Relaxed surfaces of In4SbS8 (Cm)

Miller indices refer to the conventional cell with roughly a = 18.0 Å, b = 3.9 Å, c = 13.8 Å, beta = 137.2°. A slab's termination, or an adsorbate's site, needn't be the most stable one. Unless it was free, the lattice is the bulk crystal's, which may come from another functional.

A (40-1) slab (24 In, 48 S and 6 Sb atoms), relaxed in PBEsol with the first 28 atoms held:
78
Lattice="7.648 0 0 1.912 21.7913 0 0 0 25.8688" pbc="T T F"
S 3.824 3.157 11.013
S 7.648 3.157 11.013
S 3.824 12.489 11.516
S 7.648 12.489 11.516
S 1.912 15.956 11.731
S 5.736 15.956 11.731
S 1.912 19.23 12.287
S 5.736 19.23 12.287
S 1.912 5.989 12.597
S 5.736 5.989 12.597
Sb 1.912 21.584 12.693
Sb 5.736 21.584 12.693
In 1.912 11.566 12.778
In 5.736 11.566 12.778
In 3.824 14.768 12.8
In 7.648 14.768 12.8
In 3.824 7.625 12.918
In 7.648 7.625 12.918
S 1.912 9.292 13.517
S 5.736 9.292 13.517
S 1.912 0.308 14.339
S 5.736 0.308 14.339
In 1.912 17.875 14.34
In 5.736 17.875 14.34
S 1.912 13.433 14.49
S 5.736 13.433 14.49
S 3.824 16.377 14.856
S 7.648 16.377 14.856
S 1.908 3.012 7.75
S 5.732 3.027 7.77
S 1.697 14.677 7.769
S 5.948 14.662 7.777
S 1.891 21.298 7.784
S 5.734 21.299 7.781
S 1.922 6.151 8.496
S 5.746 6.166 8.496
S 7.652 13.862 8.623
S 3.821 17.956 8.577
S 7.642 17.968 8.641
In 7.646 1.918 8.749
In 3.818 1.918 8.75
Sb 1.925 8.471 8.909
Sb 5.744 8.484 8.914
In 3.813 20.383 9.045
In 7.635 20.384 9.082
In 1.916 16.541 9.326
In 5.724 16.535 9.323
In 1.908 4.653 10.446
In 5.732 4.65 10.434
S 3.832 8.905 10.541
S 7.661 8.906 10.533
S 1.901 0.256 10.848
S 5.722 0.278 10.86
S 1.207 3.42 15.355
S 5.033 3.612 15.485
S 3.211 6.959 15.589
S 7.107 7.036 15.584
S 4.655 10.661 16.156
S 1.778 19.222 16.458
S 5.599 19.222 16.456
In 3.596 20.932 16.574
In 7.421 20.929 16.573
In 1.192 5.547 16.729
Sb 4.288 13.108 16.691
In 3.13 2.759 16.813
In 6.928 2.773 16.827
Sb 8.107 12.444 16.753
In 6.535 8.963 17.037
In 4.965 5.718 17.14
In 3.064 8.942 17.076
S 3.441 0.523 17.754
S 7.258 0.529 17.753
S 0.957 9.94 17.958
S 2.166 13.268 18.228
S 6.273 13.421 18.153
S 2.951 4.722 18.393
S 6.978 4.76 18.375
S 4.868 7.979 18.577

A (40-1) slab (12 In, 24 S and 3 Sb atoms), relaxed in PBEsol with the first 15 atoms held:
39
Lattice="3.824 0 0 1.912 21.7913 0 0 0 25.3654" pbc="T T F"
S 3.824 3.157 10.51
S 3.824 12.489 11.013
S 1.912 15.956 11.228
S 1.912 19.23 11.784
S 1.912 5.989 12.094
Sb 1.912 21.584 12.19
In 1.912 11.566 12.275
In 3.824 14.768 12.296
In 3.824 7.625 12.415
S 1.912 9.292 13.014
S 1.912 0.308 13.836
In 1.912 17.875 13.837
S 1.912 13.433 13.987
S 3.824 16.377 14.352
S 1.912 3.917 14.856
S 1.912 3.088 7.173
S 1.912 21.374 7.559
S 3.824 14.686 7.922
S 1.912 6.155 7.995
In 3.824 2.038 8.194
Sb 1.912 8.486 8.398
S 3.824 17.9 8.491
In 1.912 16.075 8.664
In 3.824 20.282 8.724
In 1.912 4.687 9.965
S 3.824 8.905 10.021
S 1.912 0.326 10.535
S 3.824 7.022 15.035
S 3.824 10.853 15.114
S 1.912 19.294 15.946
Sb 3.824 13.051 16.076
In 3.824 21.006 16.113
In 3.824 3.048 16.178
In 1.912 5.934 16.576
In 3.824 8.944 16.618
S 3.824 0.712 17.061
S 1.912 13.028 17.708
S 3.824 4.846 17.929
S 1.912 8.259 17.999

A (001) slab (8 In, 16 S and 2 Sb atoms), relaxed in PBEsol with the first 12 atoms held:
26
Lattice="3.824 0 0 -1.912 8.9821 0 0 0 31.7006" pbc="T T F"
In 0 2.467 12.057
S 1.912 1.345 13.291
In 0 7.841 13.346
S 0 4.615 13.638
S 1.912 7.506 14.895
In 1.912 4.914 15.207
S 1.912 2.637 16.493
S 0 5.67 17.224
In 0 3.239 17.936
Sb 1.912 7.203 18.642
S 0 8.878 19.054
S 0 2.695 20.264
S 0 4.072 6.979
S 1.912 7.02 8.082
In 1.912 4.387 8.389
Sb 0 8.133 9.475
S 0 0.879 9.798
S 1.912 3.568 10.699
S 0 6.575 11.271
S 1.912 5.827 20.844
In 1.912 1.257 21.328
In 0 4.368 22.268
S 0 0.488 22.821
In 1.912 7.118 23.012
S 1.912 3.119 23.213
S 0 6.131 24.177

A (100) slab (16 In, 32 S and 4 Sb atoms), relaxed in PBEsol with the first 20 atoms held:
52
Lattice="7.648 0 0 0 13.767 0 0 0 26.5057" pbc="T T F"
S 1.912 2.392 11.171
S 5.736 2.392 11.171
In 0 10.144 11.283
In 3.824 10.144 11.283
S 1.912 8.483 11.431
S 5.736 8.483 11.431
S 1.912 11.912 11.393
S 5.736 11.912 11.393
Sb 0 2.56 13.253
Sb 3.824 2.56 13.253
S 0 0.186 13.52
S 3.824 0.186 13.52
S 0 10.654 13.9
S 3.824 10.654 13.9
S 1.912 3.514 14.69
S 5.736 3.514 14.69
S 1.912 7.265 14.662
S 5.736 7.265 14.662
In 1.912 9.811 15.258
In 5.736 9.811 15.258
S 5.736 7.284 7.447
S 1.912 5.897 7.541
S 1.912 3.844 7.723
S 5.736 3.749 7.83
S 0.018 0.588 8.528
S 3.806 0.588 8.528
S 0.108 10.218 8.686
S 3.716 10.218 8.686
Sb 5.736 9.128 8.869
In 0.022 3.083 9.324
In 3.802 3.083 9.324
In 5.736 5.75 9.316
In 1.912 6.535 9.924
In 1.912 0.09 10.024
In 5.736 0.105 10.005
S 3.853 5.261 10.824
S 7.619 5.261 10.824
In 0.115 13.374 15.866
In 3.709 13.374 15.866
In 3.845 6.615 16.123
In 7.627 6.615 16.123
S 1.912 11.949 16.823
S 5.736 11.967 16.804
In 1.912 3.104 17.109
In 5.736 3.076 17.1
S 3.837 8.936 17.387
S 7.635 8.936 17.387
S 0.004 1.424 17.613
S 3.82 1.424 17.613
S 3.833 4.82 17.765
S 7.639 4.82 17.765
Sb 5.736 9.98 18.491

A (201) slab (12 In, 24 S and 3 Sb atoms), relaxed in PBEsol with the first 17 atoms held:
39
Lattice="3.824 0 0 -1.912 21.2643 0 0 0 26.8572" pbc="T T F"
S 0 2.023 11.113
Sb 0 18.377 11.108
S 1.912 10.339 11.607
S 0 7.101 11.811
S 0 16.178 12.044
S 1.912 19.701 12.212
In 1.912 1.932 12.673
S 1.912 4.429 13.1
S 0 13.126 13.352
S 1.912 0.422 14.527
In 0 16.153 14.504
In 1.912 12.707 14.894
In 1.912 19.961 14.928
Sb 0 5.185 15.046
S 1.912 10.096 15.051
S 0 18.412 15.545
S 1.912 15.173 15.749
Sb 1.912 9.584 7.106
S 0 16.053 7.544
S 0 10.787 8.196
S 1.912 7.448 8.255
In 1.912 15.368 8.859
S 1.912 4.732 9.319
S 1.912 17.986 9.412
S 1.912 13.159 9.845
In 1.912 8.1 10.605
In 0 4.69 10.879
In 0 11.972 11.101
S 1.912 6.488 16.251
S 0 3.081 16.452
In 0 10.261 16.615
S 0 12.679 16.851
In 1.912 1.157 17.131
S 1.912 20.862 17.414
In 1.912 7.247 18.644
S 0 8.974 18.709
In 0 3.676 18.921
S 1.912 2.236 19.508
S 0 5.898 19.83
